Relaxed structures: Be3Ni on amorphous SiO2

The learned potential PET-MAD made the oxide and the electrode by melting and quenching. DFT then relaxed the atoms toward forces of 0.1 eV/Å.

A periodic stack of oxide and electrode (Be103Ni34O68Si34), relaxed in r2SCAN:
239
Lattice="10.5 0 0 0 10.5 0 0 0 26.0845" pbc="T T T"
Si 5.163 1.59 0.093
O 4.661 0.037 0.158
Si 1.96 7.671 0.164
O 6.127 8.355 0.245
O 3.898 2.544 0.336
O 1.539 6.106 0.274
O 8.106 3.697 0.473
O 8.581 9.395 0.537
Si 4.65 8.97 0.579
Si 2.537 3.046 1.034
O 6.342 1.816 1.173
Si 7.464 8.406 1.157
O 8.172 6.938 1.381
O 1.52 8.616 1.4
Si 7.684 2.608 1.635
O 1.841 1.829 1.824
O 8.854 1.508 1.933
O 2.877 4.232 2.091
O 4.394 8.856 2.183
O 6.959 8.765 2.66
Si 8.411 6.494 2.901
Si 1.303 9.177 2.928
O 10.274 9.787 2.861
O 7.302 3.33 3.049
Si 9.502 0.69 3.203
O 9.33 5.143 3.224
Si 5.486 9.094 3.337
Si 1.696 1.549 3.42
O 2.162 10.465 3.505
O 5.676 0.158 3.692
O 4.826 3.588 3.7
Si 3.297 4.068 3.654
O 7.054 6.319 3.792
O 1.736 7.882 3.825
O 0.14 1.639 3.863
O 9.385 7.39 3.913
O 2.46 2.759 4.2
O 8.32 0.403 4.257
Si 6.277 3.353 4.314
O 3.183 5.553 4.341
Si 9.852 5.948 4.574
O 5.067 8.312 4.694
Si 6.815 0.519 4.793
Si 2.134 6.695 4.868
O 0.819 5.732 5.054
O 6.46 2.022 5.206
Si 7.169 5.918 5.367
O 6.491 4.489 5.454
O 8.786 5.691 5.836
O 6.611 9.894 5.972
O 6.586 7.079 6.337
O 2.32 7.358 6.327
Si 5.55 8.539 6.299
Be 1.143 7.148 7.529
Be 9.227 5.531 7.602
Be 3.18 7.941 7.589
Be 6.586 10.306 7.602
Be 4.474 2.823 7.665
Be 2.578 1.589 7.922
Ni 2.511 3.663 7.883
Be 6.634 6.893 7.992
Be 6.794 1.953 8.082
Be 0.831 0.222 8.361
Be 0.816 4.969 8.397
Ni 5.16 8.813 8.416
Be 7.494 4.104 8.49
Be 8.337 0.403 8.559
Be 8.821 2.458 8.615
Be 0.719 2.58 8.68
Be 4.966 0.979 8.758
Be 4.579 6.667 8.842
Be 3.103 10.036 8.763
Be 7.644 8.823 8.939
Ni 1.413 8.734 8.96
Be 9.82 9.216 9.002
Be 3.944 4.657 9.082
Ni 2.397 6.187 9.07
Ni 10.158 6.831 9.184
Ni 5.653 3.268 9.331
Ni 9.645 4.245 9.385
Be 8.087 6.006 9.362
Be 3.583 2.522 9.601
Be 6.055 5.384 9.606
Be 3.324 7.977 9.749
Ni 9.968 1.099 9.818
Be 1.891 1.062 10.044
Be 6.279 7.552 9.998
Be 6.164 10.113 9.988
Ni 7.386 1.672 10.32
Ni 1.896 3.763 10.28
Be 7.405 4.084 10.649
Be 0.67 5.502 10.579
Be 8.624 7.771 10.56
Be 8.457 10.171 10.587
Ni 3.972 0.403 10.711
Be 1.263 7.544 10.684
Be 2.474 9.371 10.916
Be 5.215 2.092 11.048
Be 9.14 2.803 10.996
Be 2.732 5.699 11.109
Be 4.795 6.395 11.133
Ni 4.787 8.666 11.098
Be 0.347 10.069 11.087
Be 4.201 4.076 11.178
Be 9.152 5.479 11.156
Ni 7.164 6.223 11.481
Be 0.654 1.979 11.625
Be 3.003 2.326 11.616
Ni 7.13 8.877 11.654
Be 6.53 0.507 11.931
Be 10.05 7.312 12.044
Ni 0.036 4.042 12.134
Be 3.069 7.556 12.138
Be 2.221 0.46 12.153
Ni 9.09 0.952 12.233
Be 6.807 2.597 12.269
Be 5.902 4.752 12.406
Be 2.28 4.177 12.582
Ni 1.241 6.284 12.589
Be 1.223 8.77 12.649
Be 8.284 4.036 12.663
Be 9.482 9.289 12.721
Be 4.203 0.975 12.915
Be 5.877 7.321 12.918
Ni 3.487 9.456 12.934
Ni 3.799 5.754 13.113
Ni 4.521 3.164 13.177
Be 5.582 9.573 13.236
Be 0.528 0.379 13.287
Ni 8.28 7.508 13.273
Ni 1.99 2.172 13.548
Be 9.59 5.591 13.466
Be 7.623 10.017 13.505
Be 10.123 2.327 13.793
Be 7.975 1.891 13.928
Be 7.328 5.604 13.859
Be 5.874 1.494 14.19
Be 6.714 3.571 14.169
Be 0.746 4.069 14.232
Be 10.425 7.445 14.269
Ni 2.239 7.9 14.307
Be 2.401 0.047 14.449
Be 9.339 0.354 14.39
Be 4.41 8.114 14.445
Be 5.21 4.93 14.501
Be 1.788 5.8 14.53
Be 3.197 4.138 14.653
Ni 8.878 3.949 14.824
Be 3.851 1.845 14.88
Be 8.811 8.858 14.943
Ni 6.58 8.661 15.034
Be 5.881 6.709 15.175
Ni 4.54 10.249 15.178
Be 0.616 9.289 15.287
Be 3.549 6.354 15.45
Be 8.341 6.744 15.352
Be 7.342 0.241 15.526
Ni 0.641 1.068 15.509
Be 2.045 2.692 15.623
Be 8.992 1.802 15.835
Ni 5.101 3.315 15.809
Be 10.287 5.428 15.861
Be 1.292 7.172 16.022
Be 7.077 2.572 16.081
Be 0.065 3.201 16.116
Ni 7.024 5.011 16.097
Be 2.841 8.983 16.085
Be 5.422 1.257 16.535
Be 2.961 0.825 16.581
Be 1.904 4.832 16.621
Be 9.63 10.3 16.591
Ni 4.735 7.838 16.7
Ni 9.749 7.821 16.68
Be 4.995 5.519 16.828
Be 6.845 7.104 17.01
Be 7.946 9.047 17.032
Be 5.889 9.662 16.957
Be 3.525 3.086 17.072
Be 8.678 3.636 17.099
Be 8.793 5.842 17.379
Be 1.167 0.102 17.497
Ni 7.77 0.792 17.462
Be 2.903 7.039 17.477
Ni 1.571 2.426 17.584
Be 1.195 8.483 17.639
Be 10.005 1.674 17.659
Be 0.521 6.381 17.789
Ni 0.052 4.274 17.886
Be 3.136 9.476 18.088
Be 9.855 9.278 18.461
O 3.327 9.922 19.71
O 3.121 2.304 20.034
O 4.456 4.771 20.075
O 7.64 0.685 20.164
O 9.656 9.335 20.191
O 4.989 7.493 20.283
Si 2.788 0.816 20.567
Si 4.455 8.999 20.581
O 1.207 0.586 20.741
O 5.589 2.496 20.661
Si 4.187 3.318 20.769
O 5.465 10.259 20.758
Si 6.31 1.126 21.012
Si 4.792 6.049 21.044
Si 8.344 10.009 21.028
Si 0.185 10.045 21.365
O 7.35 8.968 21.777
O 6.08 5.571 21.979
O 3.696 8.787 22.007
O 9.388 0.22 22.081
O 3.485 0.799 22.059
O 3.511 6.147 22.062
O 3.652 3.594 22.295
O 6.894 1.283 22.527
O 0.843 9.075 22.464
Si 3.823 10.027 23.037
Si 3.405 4.961 23.173
Si 6.657 8.866 23.284
Si 6.086 5.853 23.611
O 5.992 7.46 23.606
O 5.375 9.892 23.578
O 8.118 3.185 23.932
Si 7.201 1.857 24.006
O 1.989 5.019 23.951
Si 1.123 9.377 24.045
O 2.611 10.062 24.128
O 4.699 5.18 24.17
O 7.987 9.004 24.179
O 7.348 5.464 24.567
O 5.76 2.034 24.73
O 10.386 10.183 24.732
O 1.192 8.009 24.861
O 8.071 0.909 24.983
O 9.96 4.882 25.018
Si 8.42 4.32 25.064
Si 8.819 10.005 25.129
Si 1.077 4.929 25.31
O 1.481 3.539 26.014
O 3.54 8.009 25.986

A periodic stack of oxide and electrode (Be103Ni34O68Si34), relaxed in r2SCAN:
239
Lattice="10.5 0 0 0 10.5 0 0 0 27.0461" pbc="T T T"
O 3.417 0.731 0.184
O 2.409 4.208 0.648
O 5.02 9.229 0.876
Si 6.404 8.417 1.007
O 9.74 8.15 1.071
Si 0.228 6.885 1.276
O 7.556 9.478 1.376
Si 3.99 10.353 1.396
O 9.895 5.511 1.539
O 1.389 1.956 1.929
O 9.79 0.181 1.983
Si 9.015 9.257 2.032
O 2.719 9.521 1.973
Si 2.147 3.413 2.072
O 6.24 7.245 2.144
O 4.729 0.927 2.366
O 9.583 2.897 2.466
O 1.154 7.377 2.521
Si 10.463 1.513 2.625
Si 10.066 4.433 2.748
O 3.686 7.169 2.824
O 3.506 3.147 2.904
Si 2.454 8.232 2.923
O 1.176 4.331 2.997
Si 5.17 7.543 3.323
O 8.772 8.649 3.524
Si 4.257 1.877 3.583
O 5.269 9.161 3.691
O 9.301 5.132 3.952
O 0.211 1.074 4.179
O 2.334 8.866 4.404
O 3.355 0.949 4.545
O 5.457 2.523 4.492
O 8.151 2.459 4.75
O 5.451 7.148 4.896
O 6.97 4.757 5.129
Si 8.55 8.553 5.14
Si 6.729 3.144 5.212
Si 8.507 5.367 5.327
Si 5.552 8.771 5.29
Si 2.912 10.088 5.312
O 8.6 6.971 5.605
O 7.09 9.137 5.637
Si 0.092 0.399 5.66
O 9.688 9.552 5.726
O 4.278 9.474 6.061
O 1.603 0.047 6.173
Si 8.811 2.711 6.251
O 9.237 4.288 6.369
O 9.887 1.58 6.582
O 7.171 2.702 6.839
Ni 3.957 8.489 8.329
Be 6.665 2.997 8.385
Be 2.86 6.506 8.536
Be 5.344 6.854 8.593
Be 3.081 1.879 8.714
Ni 4.514 3.471 8.67
Be 2.208 10.252 8.765
Be 4.508 0.199 8.915
Be 7.513 7.13 8.936
Be 9.701 7.868 9.011
Be 2.087 3.681 9.075
Ni 6.675 5.102 9.315
Ni 1.651 8.164 9.345
Be 8.245 9.457 9.323
Be 1.026 1.621 9.352
Be 0.582 6.306 9.374
Be 0.017 9.858 9.374
Be 8.702 4.142 9.541
Be 5.9 8.93 9.544
Be 8.986 1.021 9.569
Be 4.471 5.253 9.606
Be 6.898 0.592 9.983
Be 5.156 2.016 10.013
Ni 9.02 6.091 10.115
Be 3.528 9.256 10.136
Be 0.362 4.337 10.32
Ni 2.253 5.402 10.328
Be 3.821 7.228 10.263
Ni 7.471 2.732 10.389
Be 2.898 0.846 10.614
Be 3.513 3.44 10.634
Be 9.818 2.605 10.753
Be 5.822 6.536 10.902
Be 7.75 7.971 10.932
Be 1.476 9.574 10.968
Be 5.037 0.079 11.059
Ni 10.237 8.069 11.073
Be 0.267 0.827 11.174
Ni 1.614 2.658 11.292
Ni 5.505 3.936 11.262
Be 9.213 9.938 11.289
Be 7.385 5.092 11.424
Be 3.982 5.49 11.544
Be 1.962 7.546 11.53
Be 8.367 1.326 11.711
Be 0.371 5.985 11.686
Be 5.417 8.621 11.792
Be 6.18 1.666 12.001
Ni 7.128 9.954 12.009
Ni 9.352 4.324 12.063
Ni 3.932 1.808 12.176
Ni 3.347 9.424 12.189
Be 8.893 6.514 12.28
Be 1.944 0.705 12.526
Be 4.144 7.208 12.589
Be 7.644 3.138 12.666
Be 3.57 3.959 12.847
Ni 6.828 7.322 12.832
Be 8.785 8.57 12.765
Be 0.829 4.008 12.906
Ni 2.207 5.847 12.865
Ni 0.404 9.736 12.937
Ni 10.298 1.953 12.982
Be 5.59 5.448 12.964
Be 5.175 10.416 13.158
Be 8.864 0.154 13.404
Be 0.275 7.578 13.358
Be 2.275 2.399 13.639
Ni 5.685 3.274 13.584
Be 7.706 5.153 13.636
Be 2.558 8.01 13.667
Be 10.157 5.597 14.007
Be 6.922 1.214 14.192
Be 9.309 3.648 14.236
Be 7.069 9.126 14.173
Be 4.363 1.655 14.296
Ni 4.798 8.424 14.282
Be 8.544 7.119 14.388
Ni 3.008 10.445 14.373
Ni 4.012 5.897 14.496
Be 0.887 0.773 14.604
Be 2.117 4.33 14.74
Be 9.448 9.107 14.73
Be 7.361 3.244 14.941
Be 1.582 6.346 14.858
Be 6.299 6.761 14.878
Be 0.557 2.83 14.995
Be 4.042 3.66 14.961
Be 1.232 9.067 14.952
Ni 9.281 1.329 15.223
Be 5.355 10.468 15.306
Be 5.779 4.791 15.556
Ni 8.26 5.295 15.735
Be 3.112 7.519 15.727
Ni 2.609 2.209 15.834
Ni 10.486 7.409 15.783
Ni 5.486 2.44 15.928
Ni 0.248 4.792 16.011
Be 6.048 8.592 16.121
Ni 7.838 9.992 16.165
Be 2.057 0.128 16.363
Be 9.139 3.223 16.418
Be 3.444 5.162 16.376
Be 7.409 1.58 16.481
Be 8.375 7.817 16.46
Ni 3.863 9.252 16.546
Be 10.253 9.865 16.46
Be 0.505 1.778 16.828
Be 4.048 0.992 16.898
Be 7.057 3.696 16.913
Be 1.779 3.773 17.046
Ni 4.845 6.896 16.957
Be 1.601 8.668 16.995
Be 6.896 6.283 17.112
Be 1.462 6.24 17.264
Be 9.653 5.988 17.393
Be 5.776 10.41 17.355
Be 3.889 3.16 17.5
Be 9.18 0.939 17.561
Ni 5.464 4.583 17.859
Be 2.305 1.516 18.041
Be 5.871 2.193 18.048
Be 10.491 7.904 18.04
Be 3.012 7.624 18.119
Ni 6.874 8.541 18.068
Be 10.129 3.832 18.226
Be 8.007 4.883 18.241
Be 8.877 9.346 18.193
Be 0.721 10.411 18.213
Ni 8.055 2.582 18.35
Be 3.574 5.536 18.35
Be 2.885 9.944 18.377
Be 4.794 8.778 18.49
Be 7.348 0.352 18.557
Be 8.374 7.124 18.585
Be 5.884 6.592 18.995
Be 4.609 0.613 19.115
O 0.007 3.683 19.838
O 2.294 2.644 20.626
O 4.678 1.218 20.73
O 5.907 6.134 20.71
Si 0.713 2.54 20.897
O 0.153 1.041 21.041
O 10.445 8.762 21.1
Si 10.013 4.63 21.163
O 8.403 4.654 21.235
Si 3.753 2.56 21.259
O 4.542 3.942 21.335
Si 7.373 5.871 21.539
O 0.108 6.1 21.475
O 8.243 7.217 21.623
Si 9.844 7.473 21.885
Si 0.004 10.184 21.916
Si 5.059 5.324 21.967
O 0.245 3.525 22.129
Si 4.638 0.595 22.305
O 3.889 9.683 22.462
O 3.662 1.856 22.739
O 6.473 5.305 22.806
O 9.097 10.165 22.761
O 3.889 5.935 22.87
O 1.291 10.074 22.901
O 6.019 0.693 23.127
O 9.927 7.838 23.492
Si 2.642 9.455 23.516
O 2.525 7.886 23.886
Si 8.941 9.058 23.974
O 7.498 8.342 24.159
O 10.164 1.963 24.254
Si 3.587 6.72 24.276
O 4.984 7.431 24.707
Si 6.121 0.844 24.764
O 3.036 10.254 24.85
O 7.582 1.441 25.162
Si 6.251 8.308 25.198
Si 9.182 1.123 25.308
O 4.833 1.7 25.273
O 9.324 9.983 25.268
O 2.972 5.693 25.391
O 5.893 9.874 25.39
O 2.121 2.11 25.463
Si 0.579 2.59 25.5
Si 3.356 1.099 25.683
O 0.719 4.201 25.699
Si 1.835 5.146 26.458
O 10.025 1.82 26.564
O 6.711 7.716 26.629
O 1.157 6.512 27.035

A periodic stack of oxide and electrode (Be103Ni34O68Si34), relaxed in r2SCAN:
239
Lattice="10.5 0 0 0 10.5 0 0 0 27.2397" pbc="T T T"
O 10.493 2.145 0.249
Si 0.993 9.602 0.181
O 0.759 5.569 0.428
Si 10.151 6.757 0.381
O 0.389 8.168 0.555
O 3.121 4.477 1.088
O 5.641 8.135 1.198
Si 3.167 2.842 1.252
O 0.931 0.047 1.499
O 9.081 6.669 1.587
Si 0.518 1.611 1.702
O 4.488 2.188 1.917
O 1.857 2.42 2.123
O 6.272 0.099 2.208
Si 6.11 8.975 2.503
O 9.861 1.8 2.829
Si 5.528 1.405 2.884
O 7.543 8.318 3.029
Si 8.702 7.165 3.068
O 6.481 2.591 3.484
O 4.854 8.81 3.528
O 8.195 5.85 3.869
O 10.096 7.514 3.886
O 4.82 0.776 4.193
Si 9.701 2.128 4.418
O 2.529 10.196 4.467
O 9.853 3.765 4.591
Si 4.149 9.842 4.591
O 3.737 4.441 4.698
Si 8.801 4.92 5.03
O 0.386 1.294 5.121
O 8.238 1.784 5.095
Si 6.902 2.769 5.056
O 1.59 5.988 5.095
Si 0.341 7.045 5.251
Si 1.848 0.742 5.524
O 2.852 2.023 5.644
O 7.493 4.192 5.614
Si 3.012 5.489 5.749
Si 3.95 3.173 5.79
O 5.494 2.698 5.906
O 9.68 5.997 6.035
O 0.646 8.327 6.126
O 4.411 9.312 6.056
O 3.552 6.764 6.564
O 1.699 0.015 6.982
O 3.355 4.256 6.953
Be 3.839 8.336 7.026
Be 10.008 6.044 7.646
Si 0.891 8.956 7.709
Be 2.919 6.699 8.11
Be 2.649 0.207 8.271
Be 3.621 4.153 8.58
Be 6.17 0.366 8.885
Ni 2.774 8.539 8.997
Ni 4.316 1.756 9.149
Be 2.263 2.309 9.138
Ni 0.723 7.06 9.115
Be 7.485 8.713 9.102
Be 1.413 4.932 9.2
Ni 9.646 9.348 9.16
Be 9.023 1.213 9.299
Be 0.155 2.944 9.265
Be 4.733 7.691 9.314
Be 4.355 9.961 9.36
Be 7.074 2.258 9.477
Be 9.751 5.159 9.494
Be 8.974 7.13 9.469
Be 0.587 0.872 9.609
Be 7.272 4.747 9.587
Be 5.194 5.534 9.722
Ni 3.156 6.112 10.136
Be 1.143 9.347 10.06
Be 5.298 3.44 10.195
Be 6.831 6.896 10.201
Be 8.788 3.401 10.298
Be 7.603 10.451 10.263
Ni 2.654 0.316 10.436
Be 2.926 3.875 10.532
Ni 5.907 9.044 10.513
Ni 5.835 1.22 10.894
Be 9.468 10.422 11.049
Ni 0.39 4.201 11.052
Be 1.859 7.612 11.073
Be 3.726 8.74 11.068
Be 10.047 2.003 11.204
Be 1.625 2.206 11.191
Be 10.459 6.547 11.155
Ni 8.334 8.389 11.184
Be 8.523 5.564 11.328
Be 5.041 7.037 11.336
Be 3.753 1.926 11.406
Be 7.011 3.198 11.533
Be 6.307 5.181 11.637
Be 0.031 8.698 11.69
Be 0.85 0.248 11.757
Be 8.056 1.419 11.841
Be 4.139 5.166 11.876
Be 1.95 5.448 12.171
Ni 5.089 3.337 12.431
Ni 6.97 10.081 12.421
Be 7.019 6.971 12.521
Ni 4.354 10.479 12.481
Ni 8.975 3.314 12.573
Ni 3.275 7.102 12.618
Ni 2.189 9.29 12.568
Be 2.749 3.379 12.682
Be 9.237 7.399 12.78
Be 5.385 8.584 12.827
Be 0.598 3.205 12.912
Be 6.034 1.362 13.007
Be 10.209 5.345 12.964
Be 9.093 9.693 13.1
Be 9.92 1.296 13.182
Ni 1.902 1.38 13.254
Be 1.007 7.424 13.268
Be 7.948 5.013 13.417
Be 4.107 1.876 13.727
Be 7.101 3.012 13.737
Be 5.831 4.794 13.846
Ni 3.623 4.788 13.946
Be 4.934 6.729 13.882
Be 0.752 10.019 13.903
Be 7.827 0.692 14.032
Ni 7.647 8.372 14.02
Be 3.704 8.482 14.226
Be 3.123 -0.001 14.262
Be 1.472 4.632 14.345
Be 5.489 10.198 14.455
Be 9.006 6.561 14.579
Be 2.641 6.515 14.746
Ni 9.742 4.322 14.764
Be 6.883 6.412 14.753
Be 0.472 2.39 14.851
Be 2.634 2.84 14.946
Be 9.879 8.523 14.898
Ni 9.81 0.386 15.175
Be 8.675 2.269 15.278
Be 4.889 3.437 15.272
Ni 1.698 8.527 15.335
Be 0.45 6.288 15.413
Be 6.455 1.707 15.536
Ni 7.316 4.197 15.563
Ni 5.634 8.188 15.592
Be 1.729 0.611 15.749
Ni 5.011 5.654 15.819
Ni 4.044 1.397 15.935
Ni 7.588 10.018 15.876
Be 2.994 4.681 16.083
Be 8.049 7.778 16.119
Be 3.603 9.624 16.081
Be 0.822 4.093 16.373
Be 8.917 5.745 16.43
Be 3.687 7.512 16.389
Be 5.556 10.374 16.637
Be 0.021 1.713 16.783
Be 9.276 3.637 16.79
Be 6.831 6.035 16.792
Be 0.181 9.717 16.76
Ni 10.246 7.603 17.041
Be 2.014 2.382 17.117
Ni 1.946 6.306 17.17
Be 8.81 0.684 17.285
Be 5.899 4.031 17.29
Be 6.637 8.769 17.379
Ni 7.592 2.459 17.528
Be 3.907 3.117 17.524
Be 2.127 8.682 17.523
Be 5.555 1.734 17.609
Be 3.351 0.489 17.736
Be 5.349 7.132 17.746
Be 4.146 5.288 17.912
Be 10.407 5.453 17.909
Be 8.679 9.021 17.898
Ni 4.448 9.04 17.974
Be 2.08 4.333 18.116
Be 7.968 4.621 18.082
Ni 0.161 3.198 18.314
Ni 8.115 6.87 18.256
Ni 7.159 0.118 18.367
Be 3.352 7.195 18.535
Be 6.348 5.748 18.928
Be 9.977 7.515 19.142
Be 6.121 3.268 19.211
Be 6.887 8.258 19.256
Si 8.754 0.956 19.892
O 9.68 2.485 20.089
O 9.952 10.373 20.478
O 5.878 2.925 20.621
O 10.389 7.645 20.703
O 0.359 4.832 21.01
O 7.763 1.126 21.216
O 5.169 0.43 21.335
Si 10.036 3.407 21.374
Si 6.253 1.673 21.513
Si 10.098 9.17 21.52
Si 0.371 6.319 21.687
O 1.814 6.816 22.24
O 3.51 8.911 22.232
O 8.772 3.946 22.277
O 8.709 8.977 22.285
O 0.417 2.485 22.397
O 0.874 9.209 22.534
Si 4.762 9.906 22.52
O 6.085 9.006 22.836
O 9.762 6.307 22.868
Si 2.18 8.279 22.904
O 6.196 2.053 23.111
Si 7.588 9.027 23.431
Si 9.185 4.921 23.521
O 4.345 0.329 23.805
Si 0.407 2.703 24.004
Si 5.206 1.627 24.305
O 10.474 4.25 24.258
O 7.771 7.737 24.354
O 7.802 10.33 24.367
O 2.421 8.093 24.505
O 1.828 2.291 24.611
O 7.999 5.202 24.574
O 4.309 2.894 24.741
O 9.828 1.835 24.824
Si 7.941 6.582 25.435
Si 2.927 2.983 25.552
O 5.954 1.157 25.664
Si 7.233 0.206 25.84
O 2.451 4.501 25.824
O 4.702 8.336 25.893
Si 3.105 8.143 25.984
O 9.345 6.701 26.228
Si 9.833 1.229 26.312
O 0.106 10.306 26.268
O 6.701 6.694 26.473
O 6.979 9.332 26.633
O 8.299 1.016 26.725
O 2.483 9.372 26.84
O 2.907 6.796 26.863
Si 5.974 8.1 26.862
O 3.045 2.229 26.987
Si 2.304 5.346 27.198

A periodic stack of oxide and electrode (Be103Ni34O68Si34), relaxed in r2SCAN:
239
Lattice="10.5 0 0 0 10.5 0 0 0 26.47" pbc="T T T"
O 3.658 8.965 0.033
Si 7.666 4.229 0.2
O 0.418 2.975 0.263
O 6.414 5.248 0.282
O 2.997 2.785 0.469
O 9.05 4.878 0.716
Si 4.909 5.648 0.717
O 9.009 9.513 0.893
O 7.394 2.937 1.139
O 1.101 5.342 1.126
Si 10.44 4.213 1.191
O 4.823 7.078 1.485
Si 3.687 8.236 1.489
Si 3.827 3.033 1.83
O 4.357 4.555 1.761
O 2.239 7.615 1.818
O 5.093 2.015 1.862
O 10.079 7.31 1.938
Si 1.039 6.613 2.13
Si 9.467 8.769 2.246
Si 6.56 2.415 2.418
O 4.017 9.335 2.606
O 10.251 3.867 2.782
O 7.396 1.218 3.148
O 0.172 9.474 3.057
O 3.002 2.881 3.206
O 8.145 8.799 3.2
O 6.337 3.565 3.568
O 1.109 5.982 3.634
O 1.046 1.284 3.677
O 7.376 6.354 3.655
Si 0.277 4.665 4.108
Si 7.207 7.91 4.134
Si 4.482 9.516 4.13
Si 0.3 0.004 4.282
O 4.951 0.554 4.331
Si 2.044 2.343 4.389
O 5.75 8.495 4.373
Si 7.987 1.146 4.675
O 9.33 0.354 4.765
O 1.191 3.626 4.95
O 9.512 5.227 4.99
Si 8.044 5.863 5.077
O 8.107 2.674 5.208
Si 6.682 3.469 5.154
O 3.307 9.319 5.208
O 2.741 1.511 5.588
O 7.948 7.463 5.638
O 1.001 9.995 5.662
O 7.003 0.439 5.77
Si 5.463 0.987 5.817
O 6.962 4.915 5.798
O 5.542 2.614 5.935
Si 2.652 10.465 6.28
O 4.594 0.203 6.913
Be 8.345 7.819 7.22
Be 0.587 9.664 7.224
Be 10.062 5.733 7.768
Be 10.331 7.825 8.14
Be 9.174 9.656 8.211
Be 8.147 1.084 8.25
Be 4.695 9.966 8.302
Be 0.513 3.59 8.43
Ni 1.507 6.066 8.424
Be 2.164 0.079 8.521
Be 10.482 0.991 8.473
Be 6.299 7.056 8.729
Be 8.436 4.334 8.754
Be 1.849 8.233 8.802
Be 7.276 9.162 8.886
Ni 8.583 6.606 8.99
Be 3.95 7.466 9.032
Be 5.439 3.31 9.225
Be 4.093 5.215 9.335
Ni 9.418 2.499 9.399
Ni 0.346 9.613 9.62
Be 6.173 0.479 9.74
Ni 6.649 5.138 9.702
Be 10.232 5.101 9.733
Be 3.739 1.11 9.794
Ni 1.649 2.171 9.808
Be 1.944 4.49 9.832
Be 7.349 2.608 9.883
Ni 5.454 8.681 9.901
Be 3.382 9.404 9.946
Be 0.33 7.143 10.021
Be 8.535 0.24 10.098
Be 3.604 3.225 10.311
Be 2.481 6.606 10.261
Be 9.115 8.579 10.454
Be 7.221 7.425 10.566
Be 1.893 0.251 10.717
Be 10.436 1.063 10.699
Be 5.185 6.533 10.675
Be 0.199 3.34 10.886
Be 5.238 2.06 11.005
Ni 8.637 4.213 11.096
Be 5.293 4.445 11.137
Be 9.087 6.445 11.16
Ni 1.736 8.425 11.185
Be 7.042 9.458 11.159
Be 3.331 5.166 11.54
Be 3.901 7.99 11.481
Ni 0.903 5.545 11.637
Ni 4.839 10.369 11.584
Be 6.962 0.977 11.671
Be 2.1 3.449 11.761
Be 8.937 2.167 11.928
Be 7.077 5.599 11.892
Be 3.279 1.536 11.996
Be 6.765 3.092 12.008
Be 0.518 9.963 12.23
Be 5.901 7.942 12.291
Be 8.731 10.245 12.301
Ni 0.932 1.83 12.376
Be 2.895 9.861 12.36
Be 0.119 7.602 12.566
Ni 8.175 8.046 12.553
Ni 4.284 3.438 12.666
Be 2.388 6.879 12.653
Be 10.465 3.895 12.961
Ni 4.747 6.147 12.973
Be 5.397 1.504 13.112
Ni 9.232 5.788 13.118
Be 8.113 4.082 13.238
Be 6.148 9.954 13.273
Be 2.245 4.741 13.417
Be 9.914 1.005 13.682
Be 7.659 1.306 13.685
Be 4.075 8.415 13.728
Be 6.01 4.357 13.779
Be 7.155 6.429 13.829
Ni 1.829 8.714 13.772
Be 1.604 0.506 13.933
Be 2.681 2.586 13.856
Ni 3.807 0.296 14.181
Be 10.112 9.437 14.154
Ni 0.916 6.257 14.33
Be 9.384 7.408 14.432
Be 7.96 9.429 14.412
Be 9.06 2.761 14.575
Ni 6.049 8.176 14.628
Be 0.672 2.561 14.689
Be 4.012 4.375 14.656
Be 3.124 6.293 14.677
Be 4.705 2.235 15.024
Be 9.985 4.719 15.02
Be 5.442 6.097 15.139
Ni 6.187 0.505 15.203
Ni 7.703 4.776 15.262
Be 7.162 2.54 15.496
Be 0.835 8.208 15.514
Ni 1.98 4.107 15.649
Ni 8.702 0.68 15.661
Be 2.371 1.63 15.717
Be 2.352 9.884 15.733
Be 0.343 0.589 15.776
Be 4.756 9.501 15.844
Be 7.691 7.07 15.875
Be 5.669 4.131 16.021
Ni 3.276 7.922 15.976
Ni 9.228 8.732 16.128
Be 10.163 6.683 16.346
Be 6.997 9.198 16.278
Be 1.762 6.233 16.467
Be 4.032 0.837 16.723
Be 3.65 3.202 16.742
Ni 9.313 3.164 16.657
Ni 3.993 5.505 16.705
Be 1.001 2.614 17.045
Be 5.236 7.59 16.979
Ni 5.654 2.264 17.067
Be 0.28 4.711 17.064
Be 6.5 5.821 17.159
Be 7.383 3.831 17.341
Be 7.639 1.583 17.431
Ni 8.697 5.657 17.437
Be 5.966 0.051 17.544
Ni 1.63 0.483 17.514
Be 10.351 9.863 17.529
Ni 1.35 8.368 17.562
Be 3.282 9.394 17.641
Be 9.853 1.354 17.657
Ni 7.415 7.826 17.795
Be 8.216 10.015 17.758
Be 2.336 4.65 18.049
Be 2.922 6.971 18.02
Be 5.141 4.243 18.075
Be 9.655 7.771 18.109
Ni 0.636 6.171 18.561
Be 9.621 4.213 18.787
Be 0.777 9.157 19.374
O 5.188 4.523 19.641
O 2.531 3.884 19.665
O 9.406 3.704 20.163
Si 1.429 5.199 20.405
Si 3.749 4.54 20.548
O 2.951 5.884 20.908
O 0.227 9.405 20.899
O 7.045 2.964 21
Si 6.062 4.211 21.052
O 9.189 1.268 21.163
Si 8.673 2.832 21.226
O 8.758 7.274 21.333
O 6.674 5.649 21.451
O 4.625 3.92 21.802
O 1.078 4.292 21.838
Si 10.081 0.201 21.923
Si 9.913 8.236 21.89
Si 7.577 6.676 22.304
O 9.245 9.522 22.687
O 8.859 3.288 22.766
O 0.353 7.417 22.919
O 0.657 0.831 22.957
O 6.859 7.978 22.95
Si 1.311 4.367 23.438
O 8.181 5.816 23.514
O 2.577 5.357 23.587
Si 8.867 4.409 23.916
O 10.416 4.78 24.191
O 3.606 7.637 24.161
O 5.163 9.737 24.186
Si 6.538 8.809 24.301
O 1.816 3.172 24.429
O 1.417 9.259 24.365
Si 0.866 0.258 24.495
Si 0.618 7.858 24.484
Si 2.937 6.318 24.79
O 7.659 9.68 25.02
O 7.995 3.808 25.141
Si 4.427 8.619 25.131
O 9.935 0.276 25.245
O 9.732 8.11 25.269
O 1.494 6.835 25.352
O 5.856 7.825 25.431
O 1.858 0.988 25.513
Si 9.071 9.517 25.75
Si 1.778 2.548 25.922
O 3.878 5.678 25.925
